Relaxed structures: BiTeBr on PbFI

In the stack, the two sheets are strained by up to about 3% to share a cell.

The stack (Bi12Br12F22I22Pb22Te12), relaxed in r2SCAN+rVV10:
102
Lattice="13.0199 0 0 -4.117 14.6741 0 0 0 27.3242" pbc="T T F"
I 4.547 0.667 6.993
I 0.623 2.001 6.993
I 9.717 3.336 6.993
I 5.792 4.669 6.993
I 1.867 6.003 6.992
I -2.058 7.337 6.992
I 7.036 8.672 6.992
I 3.11 10.005 6.993
I -0.814 11.339 6.993
I 8.281 12.674 6.993
I 4.356 14.007 6.993
Pb 11.057 0.667 8.613
Pb 7.133 2.001 8.613
Pb 3.207 3.336 8.611
Pb -0.719 4.669 8.613
Pb 8.377 6.004 8.613
Pb 4.453 7.338 8.611
Pb 0.526 8.671 8.612
Pb 9.62 10.005 8.613
Pb 5.697 11.339 8.613
Pb 1.771 12.673 8.613
Pb -2.155 14.007 8.611
F 0.003 0.001 10.065
F 6.509 0 10.056
F 2.584 1.335 10.059
F 9.094 1.335 10.06
F 5.167 2.668 10.064
F 11.68 2.668 10.056
F 1.244 4 10.067
F 7.753 4.002 10.055
F 3.826 5.339 10.059
F 10.338 5.339 10.063
F -0.095 6.668 10.058
F 6.413 6.668 10.062
F 2.488 8.006 10.066
F 8.999 8.007 10.056
F -1.436 9.338 10.067
F 5.072 9.336 10.057
F 1.149 10.674 10.059
F 7.661 10.674 10.063
F -2.774 12.005 10.058
F 3.734 12.005 10.064
F -0.191 13.34 10.065
F 6.319 13.338 10.054
Pb 4.545 0.667 11.519
Pb 0.624 2.001 11.519
Pb 9.717 3.337 11.515
Pb 5.791 4.672 11.52
Pb 1.869 6.005 11.521
Pb -2.059 7.34 11.522
Pb 7.036 8.671 11.524
Pb 3.113 10.004 11.522
Pb -0.816 11.338 11.522
Pb 8.281 12.671 11.521
Pb 4.355 14.004 11.516
I 11.055 0.653 13.099
I 7.138 2.013 13.098
I 3.205 3.338 13.142
I -0.733 4.663 13.118
I 8.368 6.015 13.117
I 4.451 7.339 13.144
I 0.524 8.671 13.142
I 9.619 10.006 13.142
I 5.704 11.329 13.124
I 1.785 12.678 13.124
I -2.151 14.005 13.143
Br 2.486 1.376 16.74
Br 4.719 5.043 16.732
Br -1.74 8.707 16.736
Br 2.604 8.716 16.736
Br 6.94 8.713 16.722
Br 9.159 12.383 16.729
Br 6.821 1.361 16.774
Br 11.169 1.39 16.773
Br 9.064 5.029 16.758
Br 0.391 5.05 16.757
Br 0.468 12.375 16.753
Br 4.816 12.396 16.751
Bi 0.312 0.166 18.574
Bi 4.647 0.167 18.577
Bi 8.985 0.163 18.579
Bi 2.533 3.834 18.57
Bi 6.872 3.837 18.578
Bi 11.209 3.833 18.577
Bi 0.418 7.503 18.57
Bi 4.76 7.504 18.565
Bi 9.101 7.506 18.571
Bi -1.692 11.174 18.57
Bi 2.645 11.17 18.573
Bi 6.989 11.172 18.568
Te 0.364 2.635 20.321
Te 4.7 2.635 20.323
Te 9.041 2.639 20.324
Te -1.754 6.31 20.321
Te 2.588 6.306 20.318
Te 6.926 6.305 20.318
Te 0.47 9.975 20.32
Te 4.811 9.972 20.317
Te 9.147 9.971 20.318
Te -1.645 13.638 20.322
Te 2.696 13.64 20.323
Te 7.039 13.638 20.32
